Relaxed structures: P42/mnm SnO2(100) on Fm-3m SrF2(110)

3 cells of SnO2(100) on 2 of SrF2(110), with [01-1] along [001]; the film is strained by +4.0% and −0.8% in the plane and −1.6% along its normal. The learned potential PET-MAD placed the film on the substrate, for up to three pairs of terminations. DFT then relaxed up to 6 Å on each side of the interface, with the rest of the substrate held and the rest of the film rigid, and the same atoms of each slab alone.

The interface (36 F, 48 O, 24 Sn and 18 Sr atoms), relaxed in r2SCAN+rVV10:
126
Lattice="0 5.7739 0 -8.1655 0 0 0 0 50.4" pbc="T T F"
F -6.123 1.354 6.661
F -2.04 1.354 6.661
F -6.123 4.419 6.653
F -2.04 4.419 6.653
Sr -4.083 0 6.788
Sr 0 0 6.788
Sr -6.125 2.887 8.613
Sr -2.042 2.887 8.613
F -8.165 1.447 8.7
F -4.082 1.447 8.7
F -4.082 4.326 8.699
F 0.001 4.326 8.699
Sr -4.083 0 10.737
Sr -0.001 0 10.737
F -6.124 1.446 10.703
F -2.041 1.446 10.703
F -6.123 4.326 10.701
F -2.041 4.326 10.701
F -4.083 1.444 12.758
F 0 1.444 12.758
Sr -6.124 2.887 12.758
Sr -2.041 2.887 12.758
F -4.083 4.33 12.758
F 0 4.33 12.758
Sr -4.083 0 14.8
Sr 0 0 14.8
F -6.124 1.444 14.8
F -2.041 1.444 14.8
F -6.124 4.33 14.8
F -2.041 4.33 14.8
F -4.083 1.444 16.841
F 0 1.444 16.841
Sr -6.124 2.887 16.841
Sr -2.041 2.887 16.841
F -4.083 4.33 16.841
F 0 4.33 16.841
F -6.114 1.413 18.848
F -6.125 4.327 18.837
Sr -4.069 0.006 18.904
Sr -0.01 0.008 18.884
F -2.043 1.456 18.855
F -2.04 4.347 18.934
F -0.066 1.513 20.832
Sr -6.117 2.823 20.799
F -3.984 1.534 20.874
Sr -2.024 2.981 20.994
F -7.977 4.391 21.048
F -4.303 4.425 21.068
F -6.119 1.245 22.552
F -2.093 4.647 22.68
Sr -0.055 0.143 22.96
Sr -3.995 0.25 23.012
F -1.939 1.615 23.009
F -6.233 5.425 24.67
O -0.705 4.908 25.257
O -3.451 0.873 25.377
O -6.137 2.75 25.353
Sn -7.055 4.395 26.207
Sn -1.689 0.499 26.372
Sn -4.451 2.366 26.355
O -2.427 2.337 27.138
O -7.887 0.392 27.191
O -5.124 4.214 27.181
O -7.903 3.256 27.723
O -5.182 1.267 27.839
O -2.473 5.151 27.816
Sn -7.093 1.518 28.654
Sn -1.616 3.437 28.651
Sn -4.382 5.31 28.706
O -0.813 1.728 29.553
O -3.515 3.614 29.563
O -6.264 5.569 29.578
O -3.529 0.741 30.109
O -6.249 2.689 30.087
O -0.803 4.609 30.096
Sn -1.642 0.532 30.996
Sn -4.364 2.457 30.996
Sn -7.086 4.381 30.996
O -7.927 0.31 31.905
O -2.483 2.234 31.905
O -5.205 4.159 31.905
O -5.204 1.271 32.425
O -7.926 3.196 32.425
O -2.482 5.121 32.425
Sn -7.085 1.493 33.333
Sn -1.641 3.417 33.333
Sn -4.363 5.342 33.333
O -0.801 1.714 34.241
O -3.523 3.639 34.241
O -6.245 5.563 34.241
O -3.524 0.753 34.762
O -6.245 2.677 34.762
O -0.802 4.602 34.762
Sn -1.642 0.532 35.67
Sn -4.364 2.457 35.67
Sn -7.086 4.381 35.67
O -7.927 0.31 36.579
O -2.483 2.234 36.579
O -5.205 4.159 36.579
O -5.204 1.271 37.099
O -7.926 3.196 37.099
O -2.482 5.121 37.099
Sn -7.085 1.493 38.007
Sn -1.641 3.417 38.007
Sn -4.363 5.342 38.007
O -0.803 1.717 38.906
O -3.525 3.642 38.906
O -6.247 5.566 38.906
O -3.527 0.752 39.441
O -6.249 2.676 39.441
O -0.805 4.601 39.441
Sn -1.639 0.535 40.337
Sn -4.361 2.459 40.337
Sn -7.082 4.384 40.337
O -7.903 0.335 41.219
O -2.46 2.26 41.219
O -5.181 4.185 41.219
O -5.133 1.361 41.847
O -7.855 3.286 41.847
O -2.411 5.21 41.847
Sn -7.122 1.437 42.715
Sn -1.678 3.362 42.715
Sn -4.4 5.286 42.715
O -0.653 1.923 43.719
O -3.375 3.848 43.719
O -6.097 5.772 43.719

The strained slab of P42/mnm SnO2(100) alone (48 O and 24 Sn atoms), relaxed in r2SCAN+rVV10:
72
Lattice="0 5.7739 0 -8.1655 0 0 0 0 32" pbc="T T F"
O -3.385 0.945 6.795
O -6.107 2.87 6.795
O -0.664 4.795 6.795
Sn -1.681 0.469 7.795
Sn -4.403 2.393 7.794
Sn -7.125 4.318 7.794
O -7.856 0.397 8.659
O -2.412 2.323 8.659
O -5.134 4.247 8.659
O -5.179 1.296 9.287
O -7.901 3.221 9.287
O -2.457 5.145 9.287
Sn -7.082 1.491 10.17
Sn -1.639 3.416 10.17
Sn -4.361 5.341 10.169
O -0.804 1.709 11.065
O -3.526 3.634 11.065
O -6.248 5.558 11.064
O -3.523 0.751 11.595
O -6.245 2.676 11.595
O -0.801 4.6 11.594
Sn -1.64 0.527 12.494
Sn -4.362 2.452 12.494
Sn -7.084 4.376 12.494
O -7.925 0.305 13.403
O -2.481 2.23 13.403
O -5.203 4.154 13.403
O -5.202 1.267 13.923
O -7.923 3.191 13.923
O -2.48 5.116 13.923
Sn -7.083 1.488 14.831
Sn -1.639 3.413 14.831
Sn -4.361 5.338 14.831
O -0.798 1.709 15.739
O -3.52 3.634 15.739
O -6.242 5.559 15.739
O -3.521 0.748 16.26
O -6.243 2.673 16.26
O -0.799 4.597 16.26
Sn -1.64 0.527 17.168
Sn -4.362 2.452 17.168
Sn -7.084 4.376 17.168
O -7.925 0.305 18.077
O -2.481 2.23 18.077
O -5.203 4.154 18.077
O -5.202 1.267 18.597
O -7.923 3.191 18.597
O -2.48 5.116 18.597
Sn -7.083 1.488 19.505
Sn -1.639 3.413 19.505
Sn -4.361 5.338 19.505
O -0.801 1.713 20.404
O -3.523 3.637 20.404
O -6.245 5.562 20.404
O -3.525 0.747 20.939
O -6.246 2.672 20.939
O -0.803 4.596 20.939
Sn -1.636 0.53 21.835
Sn -4.358 2.455 21.835
Sn -7.08 4.379 21.835
O -7.901 0.331 22.717
O -2.457 2.255 22.717
O -5.179 4.18 22.717
O -5.131 1.356 23.345
O -7.852 3.281 23.345
O -2.409 5.206 23.345
Sn -7.119 1.432 24.213
Sn -1.676 3.357 24.213
Sn -4.398 5.282 24.213
O -0.651 1.918 25.217
O -3.373 3.843 25.217
O -6.094 5.768 25.217
